Relaxed surfaces of NBe4C3BGeSi2 (R3m)

Miller indices refer to the conventional cell with roughly a = 3.1 Å, c = 38.0 Å. A slab's termination, or an adsorbate's site, needn't be the most stable one. Unless it was free, the lattice is the bulk crystal's, which may come from another functional.

A (0001) slab (1 B, 4 Be, 3 C, 1 Ge, 1 N and 2 Si atoms), relaxed in r2SCAN with the first 3 atoms held:
12
Lattice="3.1239 0 0 -1.5619 2.7054 0 0 0 25.2775" pbc="T T F"
Ge 0 0 11.077
C 0 0 13.084
Si 1.562 0.902 13.675
Be 0 0 7.075
C 0 1.804 7.524
Be 1.562 0.902 8.16
Be 0 1.804 9.426
B 1.562 0.902 10.163
C 1.562 0.902 15.566
Si 0 1.804 16.198
N 0 1.804 17.955
Be 1.562 0.902 18.127

A (11-20) slab (7 B, 28 Be, 21 C, 7 Ge, 7 N and 14 Si atoms), relaxed in r2SCAN:
84
Lattice="5.4107 0 0 1.8036 12.6718 0 0 0 23.2716" pbc="T T F"
Ge 5.266 5.791 6.727
Be 1.778 4.018 6.799
B 3.557 4.754 6.758
C 5.34 7.705 7.022
C 3.606 10.323 7.035
C 1.792 2.228 7.122
Be 3.414 2.883 7.079
N 0.107 0.007 7.249
Be 5.56 1.628 7.163
Si 3.806 8.551 7.216
Be 1.756 0.47 7.308
Si 2.013 11.022 7.315
Ge 2.702 5.816 8.292
Be 4.505 4.114 8.409
B 0.868 4.914 8.372
C 4.501 2.285 8.523
Be 0.92 2.953 8.549
C 2.672 7.803 8.486
Si 6.285 8.366 8.45
C 6.286 10.281 8.547
Si 4.516 10.928 8.526
N 2.738 0.001 8.63
Be 4.494 0.398 8.626
Be 2.716 1.701 8.633
Be 1.806 4.164 10.046
B 3.586 4.937 10.011
Ge 5.4 5.848 9.988
Be 1.806 0.377 10.145
Be 5.43 1.693 10.116
C 1.802 2.327 10.119
Be 3.621 2.967 10.088
C 5.408 7.827 10.072
Si 3.603 8.403 10.077
C 3.607 10.307 10.095
Si 1.809 10.914 10.12
N 7.21 12.67 10.146
N 2.703 0.006 11.636
Be 4.504 0.384 11.636
Be 2.712 1.719 11.636
C 4.511 2.329 11.636
Be 0.922 2.959 11.636
Be 4.502 4.176 11.636
B 0.878 4.95 11.636
Ge 2.712 5.84 11.636
C 2.693 7.825 11.636
Si 6.295 8.391 11.636
C 6.296 10.292 11.636
Si 4.503 10.916 11.636
Be 1.806 0.377 13.127
N 7.21 12.67 13.125
Be 5.43 1.693 13.156
C 1.802 2.327 13.153
Be 3.621 2.967 13.184
Be 1.806 4.164 13.225
C 5.408 7.827 13.199
Si 3.603 8.403 13.195
C 3.607 10.307 13.177
Si 1.809 10.914 13.151
B 3.586 4.937 13.261
Ge 5.4 5.848 13.284
N 2.738 0.001 14.642
Be 4.494 0.398 14.646
Be 2.716 1.701 14.638
C 4.501 2.285 14.749
Be 0.92 2.953 14.722
C 6.286 10.281 14.725
Si 4.516 10.928 14.745
C 2.672 7.803 14.786
Si 6.285 8.366 14.821
Be 4.505 4.114 14.863
B 0.868 4.914 14.899
Ge 2.702 5.816 14.98
N 0.107 0.007 16.022
Be 1.756 0.47 15.964
Si 2.013 11.022 15.957
Be 5.56 1.628 16.108
C 1.792 2.228 16.15
Si 3.806 8.551 16.056
Be 3.414 2.883 16.193
C 3.606 10.323 16.237
C 5.34 7.705 16.25
Be 1.778 4.018 16.473
B 3.557 4.754 16.514
Ge 5.266 5.791 16.544

A (10-11) slab (4 B, 16 Be, 12 C, 4 Ge, 4 N and 8 Si atoms), relaxed in r2SCAN with the first 19 atoms held:
48
Lattice="3.1239 0 0 -1.5619 12.7039 0 0 0 24.4012" pbc="T T F"
Be 0 4.388 10.374
C 0 2.545 10.505
Be 0 0.645 10.64
C 1.562 10.603 10.835
Si 1.562 8.707 10.97
B 1.562 5.214 11.219
Be 1.562 3.229 11.36
C 0 8.182 11.912
Ge 0 6.18 12.054
Be 0 2.064 12.347
N 0 0.383 12.467
Si 1.562 11.345 12.591
Be 1.562 4.58 13.072
C 1.562 2.737 13.203
Be 1.562 0.837 13.338
C 0 10.795 13.534
Si 0 8.899 13.669
B 0 5.406 13.917
Be 0 3.421 14.059
Be 0 1.648 7.2
N 0 0.027 7.343
Si 1.562 11.096 7.547
Be 1.562 4.114 7.659
C 1.562 2.33 7.851
Be 1.562 0.494 8.062
C 0 10.339 8.136
Si 0 8.397 8.264
B 0 4.989 8.368
Be 0 3.074 8.671
Ge 1.562 5.965 9.195
C 1.562 7.958 9.237
Be 1.562 1.89 9.695
N 1.562 0.19 9.838
Si 0 11.164 9.969
C 1.562 8.374 14.593
Ge 1.562 6.438 14.858
Be 1.562 2.253 15.012
N 1.562 0.576 15.087
Si 0 11.492 15.34
Be 0 0.999 15.692
C 0 2.876 15.876
Be 0 4.716 15.902
C 1.562 10.991 16.115
Si 1.562 9.176 16.434
Be 1.562 3.528 16.627
B 1.562 5.519 16.805
C 0 8.463 17.104
Ge 0 6.672 17.472

A (10-17) slab (5 B, 20 Be, 15 C, 5 Ge, 5 N and 10 Si atoms), relaxed in r2SCAN with the first 24 atoms held:
60
Lattice="3.1239 0 0 -1.5619 14.1571 0 0 0 26.4867" pbc="T T F"
Be 0 10.083 11.045
Si 1.562 7.768 11.191
Be 0 0.491 11.793
C 0 4.585 11.769
Be 0 12.045 12.082
B 1.562 1.577 12.259
C 0 7.619 12.272
C 1.562 12.994 12.617
Ge 0 2.788 12.664
N 0 10.537 12.834
Si 0 5.918 13.12
Be 0 13.952 13.147
Be 1.562 11.289 13.466
Si 0 8.974 13.612
Be 1.562 1.697 14.215
C 1.562 5.791 14.19
Be 1.562 13.252 14.504
B 0 2.784 14.681
C 1.562 8.825 14.694
C 1.562 0.043 15.039
Ge 1.562 3.995 15.085
N 1.562 11.743 15.255
Si 1.562 7.124 15.541
Be 0 1.002 15.569
Be 1.562 11.985 6.898
B 0 13.053 7.191
Ge 0 0.12 7.543
Be 0 9.508 7.49
C 1.562 10.466 7.833
N 0 8.096 8.224
Si 0 4.014 8.35
Be 0 11.4 8.273
Be 1.562 8.776 8.727
Si 0 6.518 8.887
Be 0 13.371 9.234
C 1.562 3.477 9.316
B 0 0.391 9.672
Be 1.562 10.807 9.67
C 1.562 6.409 9.938
Ge 1.562 1.632 10.099
C 0 11.805 10.181
N 1.562 9.356 10.492
Si 1.562 4.726 10.728
Be 1.562 12.744 10.681
Be 0 12.392 15.779
Si 1.562 10.15 15.938
C 0 6.985 16.656
Be 0 2.956 16.779
Be 1.562 0.218 16.892
C 0 10.03 16.884
B 1.562 3.947 17.253
C 0 1.113 17.451
Be 1.562 2.038 17.842
Ge 0 5.206 17.779
Si 0 8.425 17.906
N 0 12.83 17.876
Be 1.562 13.553 18.065
Si 0 11.112 18.403
C 1.562 8.983 18.804
C 1.562 10.347 19.077
